Relaxed structures: AgInSnTe3Se

In AgInSnTe3Se, every Ag atom was replaced by Li or Cu. Each began in the structure of AgInSnTe3Se, and the atoms and the lattice relaxed within its symmetry.

AgInSnTe3Se (P1), relaxed in PBE0-1/3 (our DFT code):
7
Lattice="-3.1044 3.1473 6.0448 3.1188 -3.0201 5.9878 3.1502 3.066 -5.9806" pbc="T T T"
Te 1.765 1.436 -1.6
Ag 6.226 0.067 0.039
Te 1.535 4.513 1.727
In 3.181 0.116 2.97
Te 1.411 1.751 4.393
Sn 0.054 0.024 6.045
Se 1.571 -1.356 7.566

AgInSnTe3Se (P1), relaxed in rev-vdW-DF2 (CP2K):
7
Lattice="-3.1224 3.1507 6.1173 3.0933 -3.0522 6.0524 3.1484 3.0788 -6.0675" pbc="T T T"
Te 1.779 1.337 -1.662
Ag 6.169 0.068 0.027
Te 1.412 4.485 1.751
In 3.166 0.091 2.998
Te 1.35 1.819 4.369
Sn 0.048 0.011 6.114
Se 1.654 -1.342 7.713

AgInSnTe3Se (P1), relaxed in WC (SIESTA):
7
Lattice="-3.0663 3.082 6.0426 3.0296 -2.9986 5.981 3.0826 3.0153 -5.9999" pbc="T T T"
Te 1.761 1.262 -1.661
Ag 6.038 0.058 0.027
Te 1.332 4.357 1.736
In 3.1 0.083 2.962
Te 1.289 1.819 4.288
Sn 0.053 0.008 6.039
Se 1.66 -1.301 7.647

LiInSnTe3Se (P1), relaxed in PBEsol (our DFT code):
7
Lattice="-3.081 3.0858 5.9878 3.0606 -2.9711 5.919 3.0903 2.9801 -5.9294" pbc="T T T"
Te 1.737 1.275 -1.615
Li 6.049 0.086 0.081
Te 1.401 4.347 1.706
In 3.124 0.086 2.94
Te 1.345 1.795 4.275
Sn 0.063 0.013 5.965
Se 1.632 -1.312 7.519

LiInSnTe3Se (P1), relaxed in r2SCAN (our DFT code):
7
Lattice="-3.141 3.1534 6.0429 3.1391 -3.0358 5.9829 3.1637 3.0582 -5.9837" pbc="T T T"
Te 1.745 1.386 -1.594
Li 6.206 0.106 0.092
Te 1.519 4.508 1.684
In 3.207 0.091 2.965
Te 1.443 1.756 4.385
Sn 0.059 0.008 6.025
Se 1.599 -1.382 7.545

LiInSnTe3Se (P1), relaxed in PBE0-1/3 (our DFT code):
7
Lattice="-3.1208 3.1418 6.0114 3.1291 -3.0163 5.9526 3.1516 3.0468 -5.9482" pbc="T T T"
Te 1.74 1.399 -1.575
Li 6.187 0.113 0.092
Te 1.534 4.503 1.674
In 3.196 0.094 2.95
Te 1.453 1.737 4.382
Sn 0.057 0.014 5.994
Se 1.579 -1.375 7.496

LiInSnTe3Se (P1), relaxed in WC (SIESTA):
7
Lattice="-3.1051 3.0856 6.018 3.06 -2.9983 5.9503 3.0984 2.9911 -5.9734" pbc="T T T"
Te 1.756 1.239 -1.658
Li 6.053 0.087 0.069
Te 1.356 4.329 1.706
In 3.126 0.063 2.954
Te 1.319 1.799 4.268
Sn 0.052 0 5.995
Se 1.649 -1.306 7.597

CuInSnTe3Se (P1), relaxed in PBE0-1/3 (our DFT code):
7
Lattice="-2.9817 3.0567 6.0743 3.0144 -2.9377 6.0284 3.0229 2.9791 -6.0121" pbc="T T T"
Te 1.622 1.297 -1.533
Cu 5.976 0.079 0.064
Te 1.371 4.446 1.666
In 3.08 0.104 2.981
Te 1.446 1.787 4.492
Sn 0.063 0.017 6.075
Se 1.635 -1.383 7.539

CuInSnTe3Se (P1), relaxed in WC (SIESTA):
7
Lattice="-2.9692 3.0348 6.0113 2.9561 -2.949 5.9597 2.9876 2.9683 -5.966" pbc="T T T"
Te 1.617 1.176 -1.564
Cu 5.859 0.057 0.044
Te 1.204 4.375 1.667
In 3.026 0.087 2.94
Te 1.346 1.872 4.352
Sn 0.066 0.006 6.017
Se 1.737 -1.372 7.523
